Relaxed structures from a DFT study of Co(acac)3 adsorbed on Co/Si-terminated CoSi(100) precovered with 15.4 Si per nm²

They can include metastable forms and reference structures, such as a clean host or a free molecule. Learned potentials proposed many of the starting structures, and made any amorphous part.

A slab (C15Co65H21O6Si88, net moment 1.1 μB), relaxed in rev-vdW-DF2 with the first 64 atoms held:
195
Lattice="12.4992 0 0 0 12.4992 0 0 0 32.5" pbc="T T F"
Co 0 2.219 6
Co 6.25 2.219 6
Co 3.125 5.344 6
Co 9.374 5.344 6
Co 0 8.469 6
Co 6.25 8.469 6
Co 3.125 11.594 6
Co 9.374 11.594 6
Si 0.983 0 6.055
Si 7.232 0 6.055
Si 4.107 3.125 6.055
Si 10.357 3.125 6.055
Si 0.983 6.25 6.055
Si 7.232 6.25 6.055
Si 4.107 9.374 6.055
Si 10.357 9.374 6.055
Si 4.687 0.58 6.874
Si 10.937 0.58 6.874
Co 2.468 1.562 6.929
Co 8.718 1.562 6.929
Si 1.562 3.704 6.874
Si 7.812 3.704 6.874
Co 5.593 4.687 6.929
Co 11.842 4.687 6.929
Si 4.687 6.829 6.874
Si 10.937 6.829 6.874
Co 2.468 7.812 6.929
Co 8.718 7.812 6.929
Si 1.562 9.954 6.874
Si 7.812 9.954 6.874
Co 5.593 10.937 6.929
Co 11.842 10.937 6.929
Co 4.687 2.468 8.21
Co 10.937 2.468 8.21
Co 1.562 5.593 8.21
Co 7.812 5.593 8.21
Co 4.687 8.718 8.21
Co 10.937 8.718 8.21
Co 1.562 11.842 8.21
Co 7.812 11.842 8.21
Si 0.58 1.562 8.264
Si 6.829 1.562 8.264
Si 3.704 4.687 8.264
Si 9.954 4.687 8.264
Si 0.58 7.812 8.264
Si 6.829 7.812 8.264
Si 3.704 10.937 8.264
Si 9.954 10.937 8.264
Co 5.344 0 9.139
Co 11.594 0 9.139
Si 3.125 0.983 9.084
Si 9.374 0.983 9.084
Co 2.219 3.125 9.139
Co 8.469 3.125 9.139
Si 0 4.107 9.084
Si 6.25 4.107 9.084
Co 5.344 6.25 9.139
Co 11.594 6.25 9.139
Si 3.125 7.232 9.084
Si 9.374 7.232 9.084
Co 2.219 9.374 9.139
Co 8.469 9.374 9.139
Si 0 10.357 9.084
Si 6.25 10.357 9.084
Co 0.001 2.209 10.426
Co 6.246 2.203 10.428
Co 3.113 5.331 10.424
Co 9.38 5.346 10.445
Co 0.001 8.454 10.43
Co 6.259 8.48 10.409
Co 3.121 11.586 10.428
Co 9.372 11.585 10.446
Si 4.111 3.123 10.492
Si 10.361 3.129 10.489
Si 0.982 6.239 10.492
Si 7.238 6.256 10.479
Si 4.115 9.392 10.474
Si 10.358 9.372 10.5
Si 0.979 12.491 10.477
Si 7.23 12.496 10.495
Si 4.692 0.577 11.305
Si 10.949 0.562 11.296
Co 2.49 1.556 11.299
Co 8.729 1.551 11.321
Si 1.567 3.718 11.288
Si 7.823 3.705 11.274
Co 5.604 4.681 11.303
Si 4.688 6.831 11.26
Si 10.949 6.822 11.313
Co 2.486 7.798 11.316
Co 8.729 7.813 11.339
Si 1.567 9.944 11.286
Si 7.81 9.972 11.299
Co 11.836 4.695 11.378
Co 11.827 10.931 11.39
Co 5.603 10.959 11.355
Co 4.705 8.734 12.593
Si 0.613 1.514 12.714
Co 10.991 2.408 12.671
Co 4.714 2.452 12.689
Co 1.597 5.602 12.728
Co 7.829 5.613 12.673
Si 0.632 7.759 12.734
Si 6.808 7.831 12.726
Co 10.993 8.656 12.702
Co 1.557 11.825 12.666
Co 7.791 11.855 12.729
Si 6.816 1.511 12.776
Si 3.731 4.669 12.776
Si 9.964 4.664 12.808
Si 3.704 10.883 12.758
Si 9.955 10.901 12.818
Si 3.121 0.913 13.399
Si 9.409 0.918 13.419
Si 0.038 3.994 13.443
Si 6.303 4.049 13.391
Co 5.336 6.215 13.437
Si 3.226 7.14 13.433
Co 2.198 3.045 13.479
Co 8.466 3.03 13.451
Si 9.396 7.171 13.474
Co 2.244 9.258 13.502
Co 8.443 9.297 13.495
Si 0.058 10.229 13.469
Si 6.252 10.26 13.523
Co 11.6 6.186 13.745
Co 5.214 12.376 13.656
Co 11.563 12.434 13.738
Si 7.313 6.27 14.939
Si 11.506 2.299 15.077
Si 1.292 5.64 15.094
Si 11.589 8.496 15.084
Si 1.274 11.848 15.055
Si 7.741 12.458 15.08
Si 5.349 3.064 15.332
Si 3.357 8.658 15.428
Si 3.167 2.308 15.485
Si 7.559 2.25 15.488
Si 9.51 3.472 15.478
Si 9.981 5.772 15.483
Si 7.486 8.535 15.46
Si 9.562 9.575 15.52
Si 10.127 11.853 15.509
Si 3.562 0.012 15.629
Si 1.118 3.365 15.631
Si 5.242 5.381 15.605
Si 1.188 9.583 15.662
Si 5.694 11.626 15.838
Si 3.254 6.46 16.28
Si 5.449 9.381 16.261
Si 12.057 0.411 16.357
Si 11.994 6.598 16.359
H 0.819 4.871 18.009
O 5.392 9.14 17.991
O 3.02 6.347 18.059
H 7.394 10.905 18.108
H 7.324 4.441 18.265
H 1.543 11.405 18.421
C 2.905 5.039 18.522
H 6.345 2.994 18.641
C 4.033 4.312 18.767
C 1.524 4.586 18.804
C 5.446 10.253 18.77
C 6.564 4.026 18.945
C 5.338 4.893 18.927
H 3.924 3.243 18.963
H 1.484 3.501 18.97
C 6.812 10.788 19.036
O 5.501 6.122 19.199
O 2.855 8.874 19.193
Co 4.128 7.426 19.349
C 3.017 10.125 19.287
C 4.301 10.776 19.299
C 1.78 10.969 19.41
H 6.777 11.748 19.569
H 1.201 5.112 19.721
H 7.344 10.046 19.656
H 0.927 10.359 19.729
H 4.364 11.751 19.787
H 6.997 4.028 19.959
H 1.935 11.81 20.102
O 5.229 8.305 20.575
O 2.939 6.603 20.766
C 5.056 8.34 21.845
C 3.029 6.896 21.998
H 6.048 10.202 22.227
H 7.097 8.777 22.336
H 0.981 6.602 22.551
C 4.025 7.721 22.563
C 6.093 9.158 22.575
H 2.016 5.191 22.815
C 1.977 6.287 22.897
H 4.007 7.873 23.641
H 5.946 9.136 23.661
H 2.102 6.574 23.948

A slab (C15Co65H21O6Si88, net moment 2.8 μB), relaxed in rev-vdW-DF2 with the first 64 atoms held:
195
Lattice="12.4992 0 0 0 12.4992 0 0 0 32.5" pbc="T T F"
Co 0 2.219 6
Co 6.25 2.219 6
Co 3.125 5.344 6
Co 9.374 5.344 6
Co 0 8.469 6
Co 6.25 8.469 6
Co 3.125 11.594 6
Co 9.374 11.594 6
Si 0.983 0 6.055
Si 7.232 0 6.055
Si 4.107 3.125 6.055
Si 10.357 3.125 6.055
Si 0.983 6.25 6.055
Si 7.232 6.25 6.055
Si 4.107 9.374 6.055
Si 10.357 9.374 6.055
Si 4.687 0.58 6.874
Si 10.937 0.58 6.874
Co 2.468 1.562 6.929
Co 8.718 1.562 6.929
Si 1.562 3.704 6.874
Si 7.812 3.704 6.874
Co 5.593 4.687 6.929
Co 11.842 4.687 6.929
Si 4.687 6.829 6.874
Si 10.937 6.829 6.874
Co 2.468 7.812 6.929
Co 8.718 7.812 6.929
Si 1.562 9.954 6.874
Si 7.812 9.954 6.874
Co 5.593 10.937 6.929
Co 11.842 10.937 6.929
Co 4.687 2.468 8.21
Co 10.937 2.468 8.21
Co 1.562 5.593 8.21
Co 7.812 5.593 8.21
Co 4.687 8.718 8.21
Co 10.937 8.718 8.21
Co 1.562 11.842 8.21
Co 7.812 11.842 8.21
Si 0.58 1.562 8.264
Si 6.829 1.562 8.264
Si 3.704 4.687 8.264
Si 9.954 4.687 8.264
Si 0.58 7.812 8.264
Si 6.829 7.812 8.264
Si 3.704 10.937 8.264
Si 9.954 10.937 8.264
Co 5.344 0 9.139
Co 11.594 0 9.139
Si 3.125 0.983 9.084
Si 9.374 0.983 9.084
Co 2.219 3.125 9.139
Co 8.469 3.125 9.139
Si 0 4.107 9.084
Si 6.25 4.107 9.084
Co 5.344 6.25 9.139
Co 11.594 6.25 9.139
Si 3.125 7.232 9.084
Si 9.374 7.232 9.084
Co 2.219 9.374 9.139
Co 8.469 9.374 9.139
Si 0 10.357 9.084
Si 6.25 10.357 9.084
Co 6.263 2.215 10.415
Co 12.498 2.213 10.427
Co 3.128 5.334 10.423
Co 9.368 5.342 10.445
Co 6.259 8.475 10.42
Co 12.49 8.459 10.425
Co 3.117 11.586 10.422
Co 9.377 11.584 10.448
Si 4.121 3.136 10.47
Si 10.358 3.127 10.5
Si 0.979 6.237 10.467
Si 7.235 6.247 10.502
Si 4.119 9.394 10.468
Si 10.352 9.373 10.506
Si 0.973 12.493 10.477
Si 7.237 12.497 10.501
Si 4.7 0.566 11.277
Si 10.951 0.568 11.304
Co 8.731 1.548 11.323
Co 2.469 1.559 11.29
Si 1.568 3.704 11.283
Si 7.814 3.703 11.303
Co 5.619 4.686 11.345
Si 4.705 6.834 11.27
Si 10.933 6.817 11.31
Co 2.477 7.812 11.272
Si 1.559 9.954 11.279
Si 7.819 9.967 11.312
Co 5.617 10.949 11.35
Co 11.838 4.683 11.386
Co 8.716 7.802 11.362
Co 11.834 10.936 11.398
Co 4.701 2.428 12.576
Co 4.702 8.748 12.607
Si 0.632 1.532 12.734
Co 11.023 2.416 12.693
Co 1.595 5.578 12.662
Co 7.791 5.596 12.737
Si 0.621 7.76 12.694
Co 10.982 8.665 12.695
Si 3.709 10.898 12.734
Co 1.564 11.831 12.671
Co 7.814 11.855 12.746
Si 6.812 1.539 12.799
Si 3.754 4.639 12.759
Si 9.953 4.666 12.811
Si 6.792 7.832 12.754
Si 9.963 10.893 12.825
Si 3.164 7.146 13.324
Si 3.14 0.916 13.367
Si 9.42 0.932 13.416
Co 8.492 3.04 13.453
Co 2.248 3.067 13.506
Si 0.065 4.027 13.5
Si 6.251 4.021 13.534
Co 5.275 6.22 13.501
Si 9.386 7.158 13.518
Co 2.262 9.263 13.472
Co 8.44 9.296 13.534
Si 0.079 10.236 13.492
Si 6.268 10.264 13.527
Co 11.591 6.178 13.634
Co 5.222 12.383 13.605
Co 11.573 12.422 13.719
Si 7.223 6.278 14.941
Si 1.802 5.457 15.036
Si 11.719 8.425 15.009
Si 11.578 2.295 15.088
Si 1.428 11.835 15.069
Si 7.974 12.383 15.169
Si 3.525 8.654 15.299
Si 3.408 2.404 15.406
Si 7.681 2.188 15.473
Si 9.583 3.488 15.459
Si 10.136 5.792 15.489
Si 4.058 6.307 15.528
Si 7.526 8.519 15.538
Si 9.664 9.417 15.529
Si 10.267 11.69 15.523
Si 3.716 0.099 15.591
Si 5.586 3.25 15.657
Si 1.255 3.276 15.747
Si 1.312 9.55 15.685
Si 5.828 11.638 15.723
Si 12.349 6.423 16.028
Si 12.155 0.366 16.304
Si 5.507 9.456 16.346
Si 5.919 5.328 16.64
O 5.289 9.208 18.067
H 7.141 2.9 18.218
H 1.31 6.953 18.196
H 10.803 7.422 18.226
H 4.55 11.844 18.196
O 6.483 5.495 18.286
C 7.623 4.924 18.758
C 4.27 9.783 18.761
C 8.796 7.117 18.944
O 7.771 7.857 18.898
C 8.738 5.681 18.99
O 4.137 6.857 19.027
C 10.139 7.782 19.032
H 10.027 8.871 18.966
C 7.532 3.473 19.073
C 3.118 7.604 19.116
C 4.427 11.222 19.098
C 1.776 6.95 19.204
C 3.199 9.037 19.167
H 9.65 5.155 19.28
H 8.506 3.059 19.363
H 1.873 5.907 19.53
Co 5.976 7.368 19.572
H 2.352 9.572 19.601
H 5.351 11.326 19.691
H 3.573 11.592 19.679
H 6.817 3.357 19.905
H 1.095 7.506 19.865
H 10.622 7.517 19.988
O 5.879 8.856 20.842
O 6.202 6.011 20.974
C 5.972 8.742 22.113
C 6.228 6.256 22.23
H 6.704 10.71 22.538
H 4.946 10.544 22.656
C 6.128 7.532 22.814
H 5.57 4.335 22.91
H 7.328 4.531 22.864
C 5.899 10.041 22.879
C 6.386 5.043 23.115
H 6.178 7.588 23.901
H 5.985 9.898 23.963
H 6.387 5.296 24.182

A slab (C15Co65H21O6Si88), relaxed in rev-vdW-DF2 with the first 64 atoms held:
195
Lattice="12.4992 0 0 0 12.4992 0 0 0 32.5" pbc="T T F"
Co 0 2.219 6
Co 6.25 2.219 6
Co 3.125 5.344 6
Co 9.374 5.344 6
Co 0 8.469 6
Co 6.25 8.469 6
Co 3.125 11.594 6
Co 9.374 11.594 6
Si 0.983 0 6.055
Si 7.232 0 6.055
Si 4.107 3.125 6.055
Si 10.357 3.125 6.055
Si 0.983 6.25 6.055
Si 7.232 6.25 6.055
Si 4.107 9.374 6.055
Si 10.357 9.374 6.055
Si 4.687 0.58 6.874
Si 10.937 0.58 6.874
Co 2.468 1.562 6.929
Co 8.718 1.562 6.929
Si 1.562 3.704 6.874
Si 7.812 3.704 6.874
Co 5.593 4.687 6.929
Co 11.842 4.687 6.929
Si 4.687 6.829 6.874
Si 10.937 6.829 6.874
Co 2.468 7.812 6.929
Co 8.718 7.812 6.929
Si 1.562 9.954 6.874
Si 7.812 9.954 6.874
Co 5.593 10.937 6.929
Co 11.842 10.937 6.929
Co 4.687 2.468 8.21
Co 10.937 2.468 8.21
Co 1.562 5.593 8.21
Co 7.812 5.593 8.21
Co 4.687 8.718 8.21
Co 10.937 8.718 8.21
Co 1.562 11.842 8.21
Co 7.812 11.842 8.21
Si 0.58 1.562 8.264
Si 6.829 1.562 8.264
Si 3.704 4.687 8.264
Si 9.954 4.687 8.264
Si 0.58 7.812 8.264
Si 6.829 7.812 8.264
Si 3.704 10.937 8.264
Si 9.954 10.937 8.264
Co 5.344 0 9.139
Co 11.594 0 9.139
Si 3.125 0.983 9.084
Si 9.374 0.983 9.084
Co 2.219 3.125 9.139
Co 8.469 3.125 9.139
Si 0 4.107 9.084
Si 6.25 4.107 9.084
Co 5.344 6.25 9.139
Co 11.594 6.25 9.139
Si 3.125 7.232 9.084
Si 9.374 7.232 9.084
Co 2.219 9.374 9.139
Co 8.469 9.374 9.139
Si 0 10.357 9.084
Si 6.25 10.357 9.084
Co 6.259 2.224 10.448
Co 12.487 2.201 10.417
Co 3.127 5.346 10.417
Co 0.005 8.461 10.425
Co 6.251 8.455 10.436
Co 3.127 11.576 10.439
Co 9.377 11.597 10.445
Si 7.239 0.024 10.484
Si 4.122 3.141 10.482
Si 10.351 3.122 10.503
Co 9.373 5.319 10.457
Si 7.239 6.23 10.494
Si 0.979 6.253 10.469
Si 4.117 9.38 10.48
Si 10.366 9.374 10.482
Si 0.98 12.485 10.461
Co 2.481 1.561 11.247
Si 1.549 3.719 11.249
Si 4.705 0.588 11.292
Si 10.941 0.572 11.303
Si 7.821 3.702 11.344
Si 4.69 6.829 11.293
Si 10.949 6.804 11.299
Co 2.494 7.817 11.308
Co 8.743 7.792 11.317
Si 1.568 9.952 11.29
Si 7.835 9.962 11.266
Co 5.603 10.962 11.319
Co 8.712 1.576 11.387
Co 5.617 4.697 11.378
Co 11.834 4.683 11.378
Co 11.84 10.938 11.374
Co 1.558 5.603 12.646
Si 0.617 1.518 12.681
Co 10.993 2.416 12.688
Co 4.702 2.468 12.667
Si 3.702 4.683 12.712
Si 6.844 7.733 12.722
Si 0.619 7.786 12.702
Co 4.735 8.699 12.678
Co 10.988 8.654 12.663
Co 1.555 11.827 12.674
Co 7.824 11.875 12.692
Si 6.795 1.543 12.819
Si 9.969 4.612 12.832
Co 7.817 5.567 12.756
Si 3.719 10.895 12.756
Si 9.964 10.895 12.785
Si 3.111 0.907 13.299
Si 6.321 10.287 13.337
Co 2.233 3.061 13.381
Si 3.102 7.184 13.423
Si 9.397 7.161 13.439
Si 9.427 0.906 13.484
Si 0.075 3.991 13.475
Si 6.251 4.007 13.54
Co 2.2 9.323 13.547
Co 8.451 9.279 13.45
Si 0.021 10.248 13.475
Co 5.193 6.191 13.624
Co 8.449 2.994 13.722
Co 11.587 6.205 13.684
Co 5.234 12.406 13.685
Co 11.573 12.428 13.682
Si 11.694 2.183 15.033
Si 1.366 5.537 15.035
Si 11.556 8.489 15.027
Si 5.415 8.825 15.028
Si 1.597 11.771 15.033
Si 7.622 12.259 14.99
Si 3.586 2.562 15.092
Si 7.957 6.019 15.155
Si 10.325 5.556 15.485
Si 7.673 8.316 15.481
Si 9.562 9.627 15.462
Si 10.169 11.896 15.493
Si 3.743 0.21 15.553
Si 7.46 2.003 15.582
Si 1.299 3.261 15.629
Si 9.746 3.321 15.599
Si 3.648 6.188 15.601
Si 3.154 8.499 15.575
Si 5.788 5.162 15.66
Si 5.726 11.123 15.655
Si 1.118 9.591 15.771
Si 12.253 0.243 16.212
Si 12.213 6.657 16.344
Si 5.519 2.926 16.496
O 8.142 1.9 17.269
C 4.339 0.314 17.433
O 5.238 1.422 17.51
C 9.088 2.995 17.468
C 5.117 11.502 17.575
H 4.404 10.671 17.7
H 10.654 1.579 17.95
C 8.453 4.21 18.032
H 11.138 3.285 18.119
H 7.376 9.604 18.059
H 2.415 12.147 18.149
O 6.191 3.435 18.186
H 2.664 1.408 18.261
C 10.314 2.569 18.281
C 7.156 4.42 18.347
H 9.149 5.022 18.266
C 3.155 0.43 18.386
H 5.802 6.088 18.446
C 6.231 11.343 18.516
Co 6.628 1.638 18.794
H 5.824 9.237 18.844
C 6.667 9.942 18.84
C 6.636 5.65 19.021
O 6.933 12.268 19.009
H 7.427 6.405 19.129
H 3.47 0.323 19.433
H 10.086 2.523 19.351
H 7.194 9.926 19.803
O 7.998 1.984 20.02
H 6.241 5.395 20.02
O 5.245 1.685 20.089
C 5.401 1.946 21.332
C 7.853 2.183 21.275
H 3.427 2.702 21.675
H 9.591 3.378 21.658
H 9.851 1.634 21.828
C 6.629 2.188 21.958
C 9.135 2.445 22.024
H 3.632 0.992 22.081
C 4.119 1.977 22.127
H 6.635 2.386 23.028
H 8.966 2.53 23.104
H 4.294 2.244 23.176

A slab (C15Co65H21O6Si88, net moment 2.8 μB), relaxed in rev-vdW-DF2 with the first 64 atoms held:
195
Lattice="12.4992 0 0 0 12.4992 0 0 0 32.5" pbc="T T F"
Co 0 2.219 6
Co 6.25 2.219 6
Co 3.125 5.344 6
Co 9.374 5.344 6
Co 0 8.469 6
Co 6.25 8.469 6
Co 3.125 11.594 6
Co 9.374 11.594 6
Si 0.983 0 6.055
Si 7.232 0 6.055
Si 4.107 3.125 6.055
Si 10.357 3.125 6.055
Si 0.983 6.25 6.055
Si 7.232 6.25 6.055
Si 4.107 9.374 6.055
Si 10.357 9.374 6.055
Si 4.687 0.58 6.874
Si 10.937 0.58 6.874
Co 2.468 1.562 6.929
Co 8.718 1.562 6.929
Si 1.562 3.704 6.874
Si 7.812 3.704 6.874
Co 5.593 4.687 6.929
Co 11.842 4.687 6.929
Si 4.687 6.829 6.874
Si 10.937 6.829 6.874
Co 2.468 7.812 6.929
Co 8.718 7.812 6.929
Si 1.562 9.954 6.874
Si 7.812 9.954 6.874
Co 5.593 10.937 6.929
Co 11.842 10.937 6.929
Co 4.687 2.468 8.21
Co 10.937 2.468 8.21
Co 1.562 5.593 8.21
Co 7.812 5.593 8.21
Co 4.687 8.718 8.21
Co 10.937 8.718 8.21
Co 1.562 11.842 8.21
Co 7.812 11.842 8.21
Si 0.58 1.562 8.264
Si 6.829 1.562 8.264
Si 3.704 4.687 8.264
Si 9.954 4.687 8.264
Si 0.58 7.812 8.264
Si 6.829 7.812 8.264
Si 3.704 10.937 8.264
Si 9.954 10.937 8.264
Co 5.344 0 9.139
Co 11.594 0 9.139
Si 3.125 0.983 9.084
Si 9.374 0.983 9.084
Co 2.219 3.125 9.139
Co 8.469 3.125 9.139
Si 0 4.107 9.084
Si 6.25 4.107 9.084
Co 5.344 6.25 9.139
Co 11.594 6.25 9.139
Si 3.125 7.232 9.084
Si 9.374 7.232 9.084
Co 2.219 9.374 9.139
Co 8.469 9.374 9.139
Si 0 10.357 9.084
Si 6.25 10.357 9.084
Co 0 2.206 10.427
Co 6.244 2.201 10.429
Co 3.113 5.331 10.421
Co 9.382 5.347 10.445
Co 0 8.454 10.431
Co 6.26 8.482 10.411
Co 3.119 11.587 10.428
Co 9.372 11.583 10.447
Si 4.111 3.122 10.49
Si 10.361 3.128 10.489
Si 0.981 6.24 10.487
Si 7.239 6.259 10.479
Si 4.116 9.393 10.474
Si 10.357 9.37 10.504
Si 0.978 12.49 10.479
Si 7.23 12.494 10.496
Si 4.69 0.578 11.306
Si 10.948 0.56 11.297
Co 2.49 1.557 11.303
Co 8.729 1.551 11.319
Si 1.566 3.713 11.287
Si 7.824 3.708 11.27
Co 5.604 4.682 11.294
Si 4.688 6.834 11.256
Si 10.95 6.821 11.315
Co 2.485 7.8 11.311
Co 8.731 7.813 11.346
Si 1.567 9.944 11.287
Si 7.811 9.971 11.304
Co 11.834 4.693 11.377
Co 11.826 10.929 11.395
Co 5.604 10.959 11.357
Co 4.705 8.736 12.596
Si 0.611 1.512 12.716
Co 10.99 2.406 12.673
Co 4.715 2.455 12.698
Co 1.596 5.595 12.708
Co 7.836 5.619 12.672
Si 0.635 7.756 12.734
Si 6.808 7.836 12.732
Co 10.993 8.649 12.709
Co 1.553 11.823 12.668
Co 7.791 11.853 12.732
Si 6.818 1.51 12.773
Si 3.729 4.668 12.769
Si 9.967 4.667 12.812
Si 3.702 10.884 12.754
Si 9.954 10.896 12.822
Si 3.114 0.917 13.407
Si 9.404 0.919 13.418
Co 8.46 3.036 13.447
Si 0.037 3.988 13.441
Si 6.306 4.06 13.371
Co 5.332 6.217 13.423
Si 3.223 7.138 13.423
Co 2.193 3.047 13.492
Si 9.397 7.168 13.493
Co 2.249 9.253 13.506
Co 8.44 9.294 13.509
Si 0.058 10.22 13.472
Si 6.249 10.265 13.532
Co 5.203 12.386 13.645
Co 11.559 12.428 13.738
Co 11.62 6.179 13.751
Si 7.279 6.263 14.93
Si 11.489 2.301 15.079
Si 1.3 5.628 15.066
Si 11.603 8.465 15.091
Si 1.268 11.838 15.054
Si 7.782 12.446 15.098
Si 5.326 2.999 15.256
Si 3.364 8.65 15.44
Si 7.558 2.242 15.484
Si 3.138 2.29 15.515
Si 9.496 3.488 15.473
Si 9.997 5.786 15.493
Si 7.484 8.52 15.48
Si 9.574 9.538 15.532
Si 10.14 11.816 15.514
Si 5.217 5.33 15.559
Si 3.559 12.493 15.623
Si 1.1 3.365 15.65
Si 1.191 9.572 15.662
Si 5.709 11.626 15.803
Si 3.244 6.438 16.249
Si 12.053 0.409 16.349
Si 5.459 9.397 16.289
Si 12.025 6.57 16.379
O 2.954 6.322 17.976
O 5.429 9.262 18.046
H 7.476 10.948 18.122
H 0.995 4.549 18.168
H 7.589 4.951 18.296
H 1.493 11.54 18.269
H 6.675 3.41 18.413
C 3.032 5.098 18.571
C 5.511 5.215 18.745
C 6.786 4.422 18.827
C 4.251 4.521 18.807
O 5.614 6.479 18.77
C 5.483 10.428 18.75
C 1.732 4.512 18.986
O 2.88 9.125 19.028
C 6.851 10.943 19.029
H 4.268 3.481 19.14
C 3.038 10.374 19.159
C 4.33 11.002 19.21
H 1.846 3.478 19.336
C 1.807 11.223 19.282
Co 4.263 7.756 19.444
H 6.827 11.949 19.467
H 7.321 10.243 19.743
H 0.982 10.643 19.716
H 4.398 11.995 19.659
H 1.338 5.139 19.804
H 7.083 4.338 19.887
H 1.992 12.136 19.865
O 3.189 6.806 20.78
O 5.475 8.531 20.786
C 3.407 6.814 22.041
C 5.418 8.302 22.043
H 2.477 4.949 22.54
H 7.48 8.658 22.5
H 1.413 6.357 22.679
C 4.454 7.501 22.682
H 6.428 10.063 22.728
C 2.437 6 22.865
C 6.491 8.973 22.866
H 4.523 7.405 23.765
H 2.649 6.052 23.939
H 6.411 8.741 23.935

A slab (Co64Si88), relaxed in rev-vdW-DF2 with the first 64 atoms held:
152
Lattice="12.4992 0 0 0 12.4992 0 0 0 32.5" pbc="T T F"
Co 0 2.219 6
Co 6.25 2.219 6
Co 3.125 5.344 6
Co 9.374 5.344 6
Co 0 8.469 6
Co 6.25 8.469 6
Co 3.125 11.594 6
Co 9.374 11.594 6
Si 0.983 0 6.055
Si 7.232 0 6.055
Si 4.107 3.125 6.055
Si 10.357 3.125 6.055
Si 0.983 6.25 6.055
Si 7.232 6.25 6.055
Si 4.107 9.374 6.055
Si 10.357 9.374 6.055
Si 4.687 0.58 6.874
Si 10.937 0.58 6.874
Co 2.468 1.562 6.929
Co 8.718 1.562 6.929
Si 1.562 3.704 6.874
Si 7.812 3.704 6.874
Co 5.593 4.687 6.929
Co 11.842 4.687 6.929
Si 4.687 6.829 6.874
Si 10.937 6.829 6.874
Co 2.468 7.812 6.929
Co 8.718 7.812 6.929
Si 1.562 9.954 6.874
Si 7.812 9.954 6.874
Co 5.593 10.937 6.929
Co 11.842 10.937 6.929
Co 4.687 2.468 8.21
Co 10.937 2.468 8.21
Co 1.562 5.593 8.21
Co 7.812 5.593 8.21
Co 4.687 8.718 8.21
Co 10.937 8.718 8.21
Co 1.562 11.842 8.21
Co 7.812 11.842 8.21
Si 0.58 1.562 8.264
Si 6.829 1.562 8.264
Si 3.704 4.687 8.264
Si 9.954 4.687 8.264
Si 0.58 7.812 8.264
Si 6.829 7.812 8.264
Si 3.704 10.937 8.264
Si 9.954 10.937 8.264
Co 5.344 0 9.139
Co 11.594 0 9.139
Si 3.125 0.983 9.084
Si 9.374 0.983 9.084
Co 2.219 3.125 9.139
Co 8.469 3.125 9.139
Si 0 4.107 9.084
Si 6.25 4.107 9.084
Co 5.344 6.25 9.139
Co 11.594 6.25 9.139
Si 3.125 7.232 9.084
Si 9.374 7.232 9.084
Co 2.219 9.374 9.139
Co 8.469 9.374 9.139
Si 0 10.357 9.084
Si 6.25 10.357 9.084
Co 6.251 2.223 10.425
Co 12.497 2.21 10.423
Co 3.125 5.34 10.427
Co 9.376 5.335 10.447
Co 6.247 8.459 10.432
Co 12.497 8.455 10.427
Co 3.122 11.574 10.424
Co 9.376 11.592 10.438
Si 7.238 0.009 10.477
Si 4.117 3.139 10.476
Si 10.359 3.13 10.498
Si 0.978 6.244 10.481
Si 7.233 6.245 10.498
Si 4.118 9.373 10.495
Si 10.359 9.374 10.49
Si 0.976 12.486 10.463
Si 4.7 0.577 11.283
Si 10.94 0.572 11.3
Co 2.486 1.551 11.271
Co 8.726 1.566 11.332
Si 1.56 3.703 11.28
Si 7.813 3.722 11.303
Si 4.698 6.83 11.303
Si 10.948 6.812 11.308
Co 2.496 7.804 11.311
Co 8.731 7.803 11.319
Si 1.563 9.94 11.282
Si 7.818 9.963 11.281
Co 5.604 10.945 11.335
Co 5.608 4.7 11.359
Co 11.836 4.681 11.412
Co 11.823 10.939 11.376
Co 1.548 11.812 12.642
Si 0.62 1.519 12.699
Si 6.804 1.563 12.745
Co 10.992 2.412 12.683
Co 4.706 2.473 12.651
Si 3.705 4.666 12.728
Co 1.556 5.581 12.672
Co 7.788 5.606 12.74
Si 0.613 7.771 12.722
Co 4.73 8.684 12.713
Co 10.991 8.671 12.683
Co 7.824 11.894 12.681
Si 9.953 4.643 12.816
Si 6.832 7.766 12.769
Si 3.719 10.885 12.751
Si 9.957 10.917 12.802
Si 3.115 0.85 13.328
Co 2.279 3.008 13.442
Si 3.117 7.151 13.428
Si 9.396 7.177 13.429
Si 6.311 10.346 13.426
Si 9.415 0.934 13.466
Co 8.441 3.044 13.502
Si 0.081 3.99 13.54
Si 6.269 3.981 13.537
Co 2.205 9.297 13.51
Co 8.459 9.297 13.452
Si 0.038 10.252 13.469
Co 5.25 12.46 13.579
Co 5.226 6.117 13.659
Co 11.545 6.193 13.686
Co 11.588 12.437 13.698
Si 7.48 0.074 14.965
Si 11.647 2.227 15.04
Si 3.956 2.536 14.982
Si 1.498 11.87 15.037
Si 1.392 5.52 15.082
Si 7.857 6.122 15.137
Si 11.541 8.529 15.081
Si 5.398 9.099 15.218
Si 7.429 2.369 15.528
Si 9.595 3.217 15.545
Si 10.202 5.486 15.477
Si 7.631 8.416 15.495
Si 3.167 8.533 15.52
Si 9.538 9.703 15.465
Si 10.096 11.997 15.494
Si 3.763 0.228 15.602
Si 1.371 3.204 15.612
Si 3.666 6.236 15.641
Si 1.143 9.64 15.715
Si 5.776 5.183 15.765
Si 5.649 11.386 15.806
Si 12.183 0.33 16.266
Si 12.12 6.594 16.276
Si 5.49 3.087 16.775
